Relaxed structures: I4/mmm Na4OI2(001) on F-43m InP(110)

6 cells of Na4OI2(001) on 5 of InP(110), with [2-10] along [1-11]; the film is strained by +1.1% and −4.7% in the plane and +1.4% along its normal. The learned potential PET-MAD placed the film on the substrate, for up to three pairs of terminations. DFT then relaxed up to 6 Å on each side of the interface, with the rest of the substrate held and the rest of the film rigid, and the same atoms of each slab alone.

The interface (36 I, 55 In, 72 Na, 18 O and 55 P atoms), relaxed in r2SCAN+rVV10:
236
Lattice="-8.3241 5.886 0 -4.162 -11.772 0 0 0 60.48" pbc="T T F"
P -6.245 -7.537 7.661
P -10.407 -1.651 7.661
P -6.245 -1.651 7.661
P -2.083 -1.651 7.661
P -6.245 4.235 7.661
In -8.327 -6.304 8.321
In -4.165 -6.304 8.321
In -8.327 -0.418 8.321
In -4.165 -0.418 8.321
In -8.327 5.468 8.321
In -6.24 -8.842 9.881
In -10.403 -2.956 9.881
In -6.24 -2.956 9.881
In -2.079 -2.956 9.881
In -6.24 2.93 9.881
P -4.16 -10.306 9.981
P -8.322 -4.42 9.981
P -4.16 -4.42 9.981
P -8.322 1.466 9.981
P -4.16 1.466 9.981
P -6.242 -7.389 12.015
P -10.404 -1.503 12.015
P -6.242 -1.503 12.015
P -2.08 -1.503 12.015
P -6.242 4.383 12.015
In -8.322 -5.907 12.075
In -4.16 -5.907 12.075
In -8.322 -0.021 12.075
In -4.16 -0.021 12.075
In -8.322 5.865 12.075
P -4.162 -10.3 14.121
In -6.243 -8.829 14.121
P -8.324 -4.414 14.121
P -4.162 -4.415 14.121
In -10.405 -2.943 14.121
In -6.243 -2.943 14.121
In -2.081 -2.943 14.121
P -8.324 1.471 14.121
P -4.162 1.471 14.121
In -6.243 2.943 14.121
P -6.243 -7.357 16.202
In -8.324 -5.886 16.202
In -4.162 -5.886 16.202
P -10.405 -1.472 16.202
P -6.243 -1.472 16.202
P -2.081 -1.472 16.202
In -8.324 0 16.202
In -4.162 0 16.202
In 0 0 16.202
P -6.243 4.414 16.202
P -4.162 -10.3 18.283
In -6.243 -8.829 18.283
P -8.324 -4.414 18.283
P -4.162 -4.415 18.283
In -10.405 -2.943 18.283
In -6.243 -2.943 18.283
In -2.081 -2.943 18.283
P -8.324 1.471 18.283
P -4.162 1.471 18.283
In -6.243 2.943 18.283
P -6.243 -7.357 20.364
In -8.324 -5.886 20.364
In -4.162 -5.886 20.364
P -10.405 -1.472 20.364
P -6.243 -1.472 20.364
P -2.081 -1.472 20.364
In -8.324 0 20.364
In -4.162 0 20.364
In 0 0 20.364
P -6.243 4.414 20.364
P -4.162 -10.3 22.445
In -6.243 -8.829 22.445
P -8.324 -4.414 22.445
P -4.162 -4.415 22.445
In -10.405 -2.943 22.445
In -6.243 -2.943 22.445
In -2.081 -2.943 22.445
P -8.324 1.471 22.445
P -4.162 1.471 22.445
In -6.243 2.943 22.445
P -6.244 -7.363 24.529
In -8.329 -5.893 24.502
In -4.163 -5.886 24.513
P -10.408 -1.486 24.54
P -2.084 -1.5 24.526
In -8.319 -0.019 24.52
In -4.174 -0.037 24.481
P -6.248 4.39 24.547
In -8.33 5.867 24.491
P -6.247 -1.518 24.567
P -4.171 1.487 26.535
P -4.172 -10.267 26.555
In -6.271 -8.814 26.646
P -8.318 -4.39 26.59
P -4.161 -4.435 26.635
In -2.073 -2.952 26.645
P -8.343 1.43 26.632
In -10.404 -2.927 26.669
In -6.223 -2.924 26.745
In -6.276 2.915 26.665
In -8.376 -6.298 28.217
In -4.126 -0.345 28.239
In -8.309 5.504 28.202
In -4.189 -6.343 28.302
In -8.347 -0.332 28.473
P -2.057 -1.635 28.822
P -6.312 -7.56 28.881
P -10.42 -1.711 28.908
P -6.192 -1.575 28.927
P -6.278 4.207 28.863
I -8.736 0.484 31.624
I -10.944 -5.458 31.95
I -4.602 2.211 31.882
I -6.779 -3.696 32.011
I -4.589 -7.451 32.145
Na -9.855 -2.531 32.106
Na -7.72 3.368 32.128
Na -5.703 -10.404 32.226
Na -7.738 -6.629 32.193
Na -3.617 -4.507 32.238
Na -5.689 -0.742 32.151
I -2.594 -1.599 32.267
Na -3.587 -9.459 34.447
Na -9.85 -7.507 34.447
Na -8.814 -4.561 34.395
O -9.828 -2.571 34.424
Na -7.759 -1.643 34.449
O -5.721 -0.645 34.441
Na -6.704 1.332 34.389
O -7.75 3.285 34.426
O -5.678 -10.431 34.48
Na -6.718 -8.482 34.491
O -7.79 -6.543 34.458
Na -2.59 -6.53 34.485
Na -5.7 -5.536 34.462
O -3.588 -4.556 34.479
Na -1.511 -3.563 34.476
Na -4.647 -2.595 34.499
Na -0.482 -0.629 34.462
Na -3.624 0.362 34.459
Na -5.686 -10.444 36.731
Na -7.767 -6.519 36.731
Na -3.605 -4.558 36.731
Na -9.848 -2.595 36.731
Na -5.686 -0.633 36.731
Na -7.767 3.291 36.731
I -4.645 -7.502 36.908
I -10.888 -5.54 36.908
I -6.726 -3.578 36.908
I -2.564 -1.616 36.908
I -8.807 0.346 36.908
I -4.645 2.308 36.908
I -5.684 -10.445 39.985
I -7.765 -6.521 39.985
I -3.603 -4.559 39.985
I -9.846 -2.597 39.985
I -5.684 -0.635 39.985
I -7.765 3.289 39.985
Na -4.645 -7.5 40.162
Na -10.888 -5.538 40.162
Na -6.726 -3.576 40.162
Na -2.564 -1.614 40.162
Na -8.807 0.347 40.162
Na -4.645 2.309 40.162
Na -3.605 -9.463 42.439
Na -6.726 -8.481 42.44
Na -9.848 -7.501 42.439
O -4.645 -7.501 42.44
Na -2.564 -6.519 42.44
O -10.888 -5.539 42.44
Na -5.686 -5.539 42.439
Na -8.807 -4.557 42.44
O -6.726 -3.577 42.44
Na -1.524 -3.577 42.439
Na -4.645 -2.595 42.44
Na -7.767 -1.615 42.439
O -2.564 -1.615 42.44
Na -0.483 -0.633 42.44
O -8.807 0.347 42.44
Na -3.605 0.347 42.439
Na -6.726 1.329 42.44
O -4.645 2.309 42.44
Na -4.645 -7.5 44.718
Na -10.888 -5.538 44.718
Na -6.726 -3.576 44.718
Na -2.564 -1.614 44.718
Na -8.807 0.348 44.718
Na -4.645 2.31 44.718
I -5.685 -10.445 44.895
I -7.766 -6.521 44.895
I -3.604 -4.559 44.895
I -9.847 -2.597 44.895
I -5.685 -0.635 44.895
I -7.766 3.289 44.895
I -4.644 -7.502 47.972
I -10.887 -5.54 47.972
I -6.725 -3.578 47.972
I -2.563 -1.616 47.972
I -8.806 0.346 47.972
I -4.644 2.308 47.972
Na -5.685 -10.444 48.149
Na -7.766 -6.519 48.149
Na -3.604 -4.558 48.149
Na -9.848 -2.595 48.149
Na -5.685 -0.633 48.149
Na -7.766 3.291 48.149
O -5.681 -10.442 50.407
Na -3.598 -9.459 50.417
Na -6.733 -8.484 50.409
Na -9.841 -7.497 50.417
O -7.762 -6.518 50.407
Na -2.571 -6.522 50.409
Na -5.679 -5.535 50.417
Na -8.814 -4.56 50.409
O -3.6 -4.556 50.407
Na -1.517 -3.573 50.417
O -9.843 -2.594 50.407
Na -4.652 -2.598 50.409
Na -7.761 -1.611 50.417
O -5.681 -0.632 50.407
Na -0.49 -0.636 50.409
Na -3.598 0.351 50.417
Na -6.733 1.326 50.409
O -7.762 3.292 50.407
Na -5.683 -10.445 52.656
Na -7.764 -6.521 52.656
Na -3.602 -4.559 52.656
Na -9.845 -2.597 52.656
Na -5.683 -0.635 52.656
Na -7.764 3.289 52.656
I -4.644 -7.503 52.88
I -10.887 -5.541 52.88
I -6.725 -3.579 52.88
I -2.563 -1.617 52.88
I -8.806 0.345 52.88
I -4.644 2.307 52.88

The strained slab of I4/mmm Na4OI2(001) alone (36 I, 72 Na and 18 O atoms), relaxed in r2SCAN+rVV10:
126
Lattice="-8.3241 5.886 0 -4.162 -11.772 0 0 0 34.56" pbc="T T F"
I -4.65 -7.511 6.839
I -10.893 -5.549 6.839
I -6.731 -3.587 6.839
I -2.569 -1.625 6.839
I -8.812 0.337 6.839
I -4.65 2.299 6.839
Na -5.691 -10.451 7.065
Na -7.772 -6.527 7.065
Na -3.61 -4.565 7.065
Na -9.853 -2.603 7.065
Na -5.691 -0.641 7.065
Na -7.772 3.283 7.065
O -5.69 -10.449 9.313
Na -3.608 -9.469 9.307
Na -6.734 -8.489 9.311
Na -9.851 -7.507 9.307
O -7.771 -6.525 9.313
Na -2.571 -6.527 9.311
Na -5.689 -5.545 9.307
Na -8.815 -4.565 9.311
O -3.609 -4.563 9.313
Na -1.527 -3.583 9.307
O -9.852 -2.601 9.313
Na -4.652 -2.603 9.311
Na -7.77 -1.621 9.307
O -5.69 -0.639 9.313
Na -0.49 -0.641 9.311
Na -3.608 0.341 9.307
Na -6.734 1.321 9.311
O -7.771 3.285 9.313
Na -5.691 -10.451 11.571
Na -7.772 -6.527 11.571
Na -3.61 -4.565 11.571
Na -9.853 -2.603 11.571
Na -5.691 -0.641 11.571
Na -7.772 3.283 11.571
I -4.65 -7.509 11.749
I -10.893 -5.547 11.749
I -6.731 -3.585 11.749
I -2.569 -1.623 11.749
I -8.812 0.339 11.749
I -4.65 2.301 11.749
I -5.69 -10.452 14.826
I -7.771 -6.528 14.826
I -3.609 -4.566 14.826
I -9.852 -2.604 14.826
I -5.69 -0.642 14.826
I -7.771 3.282 14.826
Na -4.65 -7.508 15.003
Na -10.893 -5.546 15.003
Na -6.731 -3.584 15.003
Na -2.569 -1.622 15.003
Na -8.812 0.34 15.003
Na -4.65 2.302 15.003
Na -3.611 -9.47 17.28
Na -6.732 -8.488 17.281
Na -9.854 -7.508 17.28
O -4.651 -7.508 17.281
Na -2.57 -6.526 17.281
O -10.894 -5.546 17.281
Na -5.692 -5.546 17.28
Na -8.813 -4.564 17.281
O -6.732 -3.584 17.281
Na -1.53 -3.584 17.28
Na -4.651 -2.602 17.281
Na -7.773 -1.622 17.28
O -2.57 -1.622 17.281
Na -0.489 -0.64 17.281
O -8.813 0.34 17.281
Na -3.611 0.339 17.28
Na -6.732 1.322 17.281
O -4.651 2.302 17.281
Na -4.651 -7.508 19.559
Na -10.894 -5.546 19.559
Na -6.732 -3.584 19.559
Na -2.57 -1.622 19.559
Na -8.813 0.34 19.559
Na -4.651 2.302 19.559
I -5.691 -10.452 19.736
I -7.772 -6.528 19.736
I -3.61 -4.566 19.736
I -9.853 -2.604 19.736
I -5.691 -0.642 19.736
I -7.772 3.282 19.736
I -4.649 -7.509 22.813
I -10.892 -5.547 22.813
I -6.73 -3.585 22.813
I -2.568 -1.623 22.813
I -8.811 0.339 22.813
I -4.649 2.301 22.813
Na -5.691 -10.451 22.99
Na -7.772 -6.527 22.99
Na -3.61 -4.565 22.99
Na -9.853 -2.603 22.99
Na -5.691 -0.641 22.99
Na -7.772 3.283 22.99
O -5.686 -10.449 25.248
Na -6.738 -8.492 25.25
O -7.767 -6.525 25.248
Na -2.576 -6.53 25.25
Na -8.819 -4.568 25.25
O -3.606 -4.563 25.248
O -9.848 -2.601 25.248
Na -4.657 -2.606 25.25
O -5.686 -0.639 25.248
Na -0.495 -0.644 25.25
Na -6.738 1.318 25.25
O -7.767 3.285 25.248
Na -3.604 -9.466 25.258
Na -9.847 -7.504 25.258
Na -5.685 -5.543 25.258
Na -1.523 -3.58 25.258
Na -7.766 -1.619 25.258
Na -3.604 0.344 25.258
Na -5.689 -10.452 27.496
Na -7.77 -6.528 27.496
Na -3.608 -4.566 27.496
Na -9.851 -2.604 27.496
Na -5.689 -0.642 27.496
Na -7.77 3.282 27.496
I -4.65 -7.511 27.721
I -10.893 -5.549 27.721
I -6.731 -3.587 27.721
I -2.569 -1.625 27.721
I -8.812 0.337 27.721
I -4.65 2.299 27.721
